Relaxed point defects in AgAu2O15Sc6Ga3 (Cmc21)

Each is one defect in a periodic cell, named by the atoms that it adds and removes. Nearby atoms may have rearranged, and its site needn't be the most stable one. Unless it was free, the lattice is the bulk crystal's, which may come from another functional.

Au in place of one Ag atom (Ag15Au33Ga48O240Sc96, charge +1, atomic moments summing to 0.9 μB), relaxed in r2SCAN:
432
Lattice="9.7895 11.3045 0 9.7895 -11.3045 0 0 0 -23.925" pbc="T T T"
O 9.791 -11.235 -21.891
O 8.212 -8.503 -21.892
O 11.368 -8.503 -21.892
O 6.472 -5.679 -21.894
O 13.108 -5.68 -21.894
O 8.213 -2.854 -21.894
O 11.368 -2.854 -21.894
O 3.325 -0.029 -21.895
O 6.475 -0.029 -21.893
O 13.105 -0.029 -21.893
O 16.255 -0.028 -21.894
O 8.212 2.797 -21.894
O 11.368 2.797 -21.894
O 6.472 5.621 -21.894
O 13.108 5.621 -21.894
O 8.208 8.442 -21.894
O 11.372 8.442 -21.893
O 9.791 -5.581 -21.835
O 4.898 -2.758 -21.834
O 14.684 -2.758 -21.834
O 9.791 0.069 -21.835
O 4.896 2.894 -21.834
O 14.687 2.894 -21.834
O 9.791 5.721 -21.834
Sc 8.171 -6.581 -20.98
Sc 11.412 -6.581 -20.978
Sc 3.28 -3.762 -20.978
Sc 6.516 -3.758 -20.975
Sc 13.066 -3.758 -20.977
Sc 16.302 -3.762 -20.976
Sc 1.633 -0.94 -20.993
Sc 8.174 -0.932 -20.977
Sc 11.409 -0.932 -20.975
Sc 17.949 -0.94 -20.997
Sc 3.277 1.893 -20.98
Sc 6.516 1.894 -20.975
Sc 13.067 1.894 -20.977
Sc 16.305 1.894 -20.977
Sc 8.172 4.719 -20.977
Sc 11.41 4.719 -20.975
Sc 9.791 -9.42 -20.704
Sc 9.792 -3.782 -20.695
Sc 4.9 -0.957 -20.696
Sc 14.682 -0.957 -20.696
Sc 9.792 1.869 -20.695
Sc 4.897 4.694 -20.695
Sc 14.686 4.694 -20.695
Sc 9.791 7.522 -20.698
O 6.623 -7.575 -19.883
O 12.959 -7.576 -19.884
O 9.79 -7.456 -19.888
O 8.065 -4.749 -19.882
O 11.517 -4.748 -19.882
O 4.896 -4.63 -19.884
O 14.684 -4.629 -19.885
O 3.168 -1.922 -19.888
O 6.623 -1.922 -19.882
O 12.958 -1.923 -19.882
O 16.414 -1.92 -19.889
O 9.79 -1.802 -19.884
O 1.714 0.895 -19.899
O 8.065 0.903 -19.881
O 11.517 0.904 -19.881
O 17.868 0.894 -19.9
O 4.895 1.024 -19.886
O 14.685 1.024 -19.886
O 6.623 3.73 -19.882
O 12.959 3.728 -19.882
O 9.79 3.849 -19.884
O 8.065 6.554 -19.884
O 11.517 6.555 -19.883
O 9.79 9.517 -19.904
O 9.791 -9.426 -18.186
O 9.792 -3.776 -18.176
O 4.897 -0.951 -18.178
O 14.686 -0.951 -18.179
O 9.791 1.876 -18.176
O 4.896 4.701 -18.177
O 14.687 4.701 -18.177
O 9.792 7.534 -18.186
Ga 9.791 9.42 -17.955
Ga 6.536 -7.535 -17.939
Ga 9.791 -7.541 -17.941
Ga 13.047 -7.535 -17.939
Ga 4.897 -4.717 -17.94
Ga 8.153 -4.707 -17.937
Ga 11.43 -4.707 -17.937
Ga 14.686 -4.717 -17.94
Ga 3.259 -1.882 -17.941
Ga 6.535 -1.882 -17.936
Ga 9.791 -1.889 -17.939
Ga 13.048 -1.882 -17.937
Ga 16.324 -1.882 -17.941
Ga 1.637 0.943 -17.949
Ga 4.896 0.936 -17.942
Ga 8.153 0.945 -17.937
Ga 11.43 0.945 -17.936
Ga 14.687 0.936 -17.942
Ga 17.945 0.943 -17.95
Ga 6.535 3.771 -17.937
Ga 9.791 3.763 -17.94
Ga 13.047 3.771 -17.937
Ga 8.154 6.598 -17.94
Ga 11.429 6.598 -17.939
O 8.167 -6.591 -17.804
O 11.416 -6.591 -17.807
O 3.272 -3.764 -17.805
O 6.521 -3.765 -17.804
O 13.061 -3.765 -17.802
O 16.311 -3.764 -17.809
O 1.628 -0.939 -17.816
O 8.167 -0.938 -17.801
O 11.416 -0.938 -17.804
O 17.955 -0.939 -17.812
O 3.268 1.885 -17.812
O 6.521 1.887 -17.805
O 13.062 1.887 -17.802
O 16.315 1.885 -17.815
O 8.167 4.715 -17.803
O 11.416 4.715 -17.805
O 9.791 -7.648 -15.997
O 4.896 -4.822 -15.995
O 14.687 -4.822 -15.996
O 8.228 -4.658 -15.993
O 11.352 -4.66 -15.993
O 9.792 -1.996 -15.995
O 3.333 -1.831 -15.997
O 6.457 -1.833 -15.993
O 13.124 -1.831 -15.993
O 16.248 -1.832 -15.997
O 4.895 0.831 -15.998
O 14.688 0.831 -15.998
O 1.562 0.992 -16.002
O 8.228 0.995 -15.993
O 11.352 0.994 -15.993
O 18.019 0.994 -16.002
O 9.791 3.657 -15.995
O 3.334 3.819 -15.996
O 6.457 3.82 -15.994
O 13.123 3.821 -15.994
O 16.247 3.818 -15.995
O 8.229 6.648 -15.996
O 11.351 6.647 -15.996
O 9.792 9.31 -16.005
Sc 8.174 -6.59 -15.095
Sc 11.409 -6.59 -15.093
Sc 3.279 -3.763 -15.096
Sc 6.513 -3.763 -15.092
Sc 13.07 -3.763 -15.095
Sc 16.304 -3.763 -15.094
Sc 1.618 -0.937 -15.097
Sc 8.174 -0.937 -15.095
Sc 11.409 -0.937 -15.092
Sc 17.965 -0.937 -15.1
Sc 3.278 1.888 -15.097
Sc 6.513 1.889 -15.093
Sc 13.07 1.889 -15.095
Sc 16.305 1.888 -15.095
Sc 8.175 4.716 -15.096
Sc 11.408 4.716 -15.093
Sc 9.791 -9.44 -14.839
Sc 9.791 -3.787 -14.833
Sc 4.895 -0.96 -14.835
Sc 14.687 -0.96 -14.835
Sc 9.791 1.866 -14.834
Sc 4.897 4.691 -14.834
Sc 14.686 4.691 -14.834
Sc 9.791 7.521 -14.838
O 4.894 -2.893 -14.05
O 14.686 -2.893 -14.051
O 9.79 -0.068 -14.05
O 4.893 2.758 -14.051
O 14.686 2.757 -14.051
O 9.79 5.587 -14.051
O 9.79 11.236 -14.053
O 8.106 -8.453 -13.991
O 11.475 -8.453 -13.991
O 9.79 -5.721 -14.05
O 6.582 -5.626 -13.99
O 13 -5.625 -13.99
O 8.105 -2.798 -13.99
O 11.477 -2.799 -13.99
O 3.208 0.028 -13.991
O 6.581 0.027 -13.99
O 13.001 0.028 -13.99
O 16.374 0.027 -13.991
O 8.105 2.855 -13.99
O 11.477 2.854 -13.99
O 6.582 5.68 -13.99
O 13 5.681 -13.991
O 8.106 8.508 -13.992
O 11.476 8.507 -13.991
Au 8.162 -8.455 -11.962
Au 11.419 -8.453 -11.962
Ag 9.786 -5.773 -11.962
Au 6.526 -5.625 -11.962
Au 13.055 -5.628 -11.962
Ag 4.889 -2.945 -11.962
Ag 14.682 -2.945 -11.963
Au 8.16 -2.801 -11.962
Au 11.422 -2.798 -11.962
Ag 9.786 -0.12 -11.963
Au 3.263 0.025 -11.962
Au 6.524 0.028 -11.962
Au 13.056 0.026 -11.962
Au 16.318 0.028 -11.963
Ag 4.89 2.706 -11.963
Ag 14.682 2.706 -11.963
Au 8.16 2.852 -11.962
Au 11.421 2.855 -11.963
Ag 9.785 5.534 -11.963
Au 6.527 5.682 -11.962
Au 13.055 5.679 -11.962
Au 8.161 8.506 -11.963
Au 11.419 8.508 -11.963
Ag 9.786 11.185 -11.963
O 8.212 -8.453 -9.93
O 11.365 -8.453 -9.93
O 9.787 -5.724 -9.872
O 6.472 -5.625 -9.931
O 13.105 -5.625 -9.931
O 4.891 -2.895 -9.871
O 14.684 -2.895 -9.871
O 8.21 -2.799 -9.931
O 11.367 -2.799 -9.931
O 9.787 -0.07 -9.872
O 3.314 0.027 -9.93
O 6.47 0.027 -9.931
O 13.107 0.027 -9.931
O 16.263 0.027 -9.931
O 4.892 2.756 -9.872
O 14.683 2.756 -9.872
O 8.21 2.854 -9.931
O 11.367 2.854 -9.932
O 9.787 5.584 -9.872
O 6.472 5.681 -9.931
O 13.105 5.681 -9.931
O 8.212 8.507 -9.93
O 11.366 8.507 -9.931
O 9.787 11.234 -9.87
Sc 8.169 -4.722 -9.013
Sc 11.406 -4.722 -9.015
Sc 3.272 -1.894 -9.011
Sc 6.511 -1.896 -9.015
Sc 13.064 -1.896 -9.013
Sc 16.303 -1.894 -9.014
Sc 1.616 0.93 -9.012
Sc 8.168 0.931 -9.014
Sc 11.407 0.931 -9.016
Sc 17.959 0.93 -9.01
Sc 3.273 3.757 -9.013
Sc 6.511 3.757 -9.016
Sc 13.064 3.757 -9.014
Sc 16.302 3.757 -9.016
Sc 8.169 6.584 -9.013
Sc 11.406 6.584 -9.015
Sc 9.787 -7.525 -8.733
Sc 4.892 -4.696 -8.734
Sc 14.682 -4.696 -8.734
Sc 9.787 -1.871 -8.735
Sc 4.892 0.955 -8.734
Sc 14.683 0.955 -8.734
Sc 9.787 3.782 -8.735
Sc 9.787 9.435 -8.731
O 9.788 -9.505 -7.915
O 8.063 -6.558 -7.918
O 11.512 -6.557 -7.918
O 9.789 -3.852 -7.922
O 6.619 -3.731 -7.92
O 12.956 -3.731 -7.92
O 4.892 -1.026 -7.92
O 14.685 -1.026 -7.92
O 1.723 -0.903 -7.913
O 8.061 -0.905 -7.92
O 11.514 -0.904 -7.92
O 17.852 -0.904 -7.913
O 9.788 1.801 -7.923
O 3.166 1.921 -7.918
O 6.618 1.922 -7.92
O 12.957 1.921 -7.92
O 16.409 1.922 -7.918
O 4.893 4.628 -7.922
O 14.684 4.628 -7.922
O 8.061 4.748 -7.92
O 11.514 4.749 -7.92
O 9.788 7.454 -7.919
O 6.62 7.576 -7.917
O 12.955 7.575 -7.917
O 9.787 -7.533 -6.206
O 4.891 -4.703 -6.213
O 14.683 -4.703 -6.213
O 9.787 -1.878 -6.214
O 4.892 0.949 -6.212
O 14.682 0.949 -6.212
O 9.787 3.774 -6.214
O 9.787 9.426 -6.207
Ga 9.787 -9.419 -5.97
Ga 8.149 -6.599 -5.974
Ga 11.425 -6.599 -5.974
Ga 6.53 -3.772 -5.976
Ga 9.787 -3.765 -5.979
Ga 13.044 -3.772 -5.976
Ga 1.631 -0.944 -5.965
Ga 4.89 -0.938 -5.977
Ga 8.148 -0.946 -5.976
Ga 11.426 -0.947 -5.977
Ga 14.684 -0.938 -5.977
Ga 17.942 -0.944 -5.966
Ga 3.255 1.881 -5.974
Ga 6.53 1.88 -5.976
Ga 9.787 1.887 -5.98
Ga 13.043 1.88 -5.976
Ga 16.319 1.881 -5.975
Ga 4.892 4.715 -5.979
Ga 8.149 4.706 -5.976
Ga 11.425 4.706 -5.976
Ga 14.681 4.715 -5.979
Ga 6.532 7.534 -5.974
Ga 9.787 7.54 -5.975
Ga 13.042 7.534 -5.974
O 8.162 -4.716 -5.841
O 11.412 -4.716 -5.839
O 3.262 -1.886 -5.832
O 6.516 -1.889 -5.839
O 13.058 -1.889 -5.842
O 16.312 -1.887 -5.83
O 1.624 0.938 -5.828
O 8.162 0.937 -5.842
O 11.412 0.937 -5.84
O 17.95 0.938 -5.831
O 3.268 3.763 -5.84
O 6.517 3.763 -5.839
O 13.057 3.763 -5.842
O 16.306 3.763 -5.838
O 8.163 6.589 -5.838
O 11.411 6.589 -5.836
O 9.787 -9.325 -4.019
O 8.227 -6.648 -4.03
O 11.349 -6.649 -4.03
O 3.332 -3.821 -4.031
O 6.455 -3.823 -4.032
O 13.121 -3.821 -4.032
O 16.244 -3.822 -4.031
O 9.787 -3.657 -4.034
O 1.546 -0.988 -4.015
O 8.227 -0.996 -4.032
O 11.349 -0.997 -4.032
O 18.03 -0.987 -4.016
O 4.893 -0.831 -4.032
O 14.681 -0.831 -4.033
O 3.331 1.831 -4.027
O 6.455 1.829 -4.031
O 13.121 1.83 -4.032
O 16.245 1.83 -4.028
O 9.787 1.994 -4.034
O 8.227 4.655 -4.032
O 11.349 4.654 -4.032
O 4.893 4.822 -4.033
O 14.681 4.822 -4.034
O 9.787 7.65 -4.028
Sc 8.171 -4.716 -3.133
Sc 11.404 -4.716 -3.135
Sc 3.275 -1.889 -3.131
Sc 6.51 -1.891 -3.134
Sc 13.064 -1.891 -3.133
Sc 16.299 -1.889 -3.134
Sc 1.628 0.943 -3.126
Sc 8.171 0.935 -3.133
Sc 11.403 0.935 -3.135
Sc 17.945 0.943 -3.125
Sc 3.277 3.765 -3.13
Sc 6.51 3.761 -3.134
Sc 13.064 3.761 -3.133
Sc 16.297 3.765 -3.133
Sc 8.169 6.584 -3.133
Sc 11.405 6.584 -3.135
Sc 9.787 -7.52 -2.869
Sc 4.892 -4.692 -2.872
Sc 14.682 -4.692 -2.872
Sc 9.787 -1.867 -2.872
Sc 4.897 0.959 -2.869
Sc 14.677 0.959 -2.87
Sc 9.787 3.783 -2.872
Sc 9.787 9.423 -2.852
O 9.788 -5.586 -2.088
O 4.893 -2.759 -2.089
O 14.684 -2.758 -2.089
O 9.788 0.066 -2.088
O 4.895 2.894 -2.088
O 14.682 2.894 -2.088
O 9.788 5.717 -2.089
O 9.788 -11.236 -2.033
O 8.098 -8.504 -2.029
O 11.476 -8.504 -2.028
O 6.578 -5.68 -2.028
O 12.997 -5.68 -2.028
O 8.102 -2.856 -2.028
O 11.473 -2.856 -2.028
O 3.211 -0.028 -2.031
O 6.581 -0.031 -2.028
O 12.993 -0.03 -2.028
O 16.363 -0.028 -2.031
O 8.101 2.796 -2.028
O 11.474 2.796 -2.028
O 6.578 5.621 -2.028
O 12.997 5.622 -2.028
O 8.097 8.442 -2.029
O 11.478 8.442 -2.029
Au 9.788 -11.24 -0.001
Au 8.154 -8.498 0.001
Au 11.422 -8.498 0.001
Au 6.523 -5.68 0
Au 13.052 -5.684 0
Ag 9.794 -5.536 -0.001
Au 8.157 -2.857 0
Au 11.419 -2.854 0
Ag 4.897 -2.706 0
Ag 14.689 -2.705 -0.001
Au 3.276 -0.026 -0.002
Au 6.524 -0.029 0.001
Au 13.051 -0.031 0.001
Au 16.301 -0.026 -0.002
Ag 9.793 0.12 -0.001
Au 8.157 2.795 0
Au 11.419 2.798 0
Ag 4.896 2.946 0
Ag 14.691 2.945 0
Au 6.522 5.623 0
Au 13.054 5.62 0
Ag 9.794 5.771 0
Au 8.147 8.434 0
Au 11.429 8.434 0
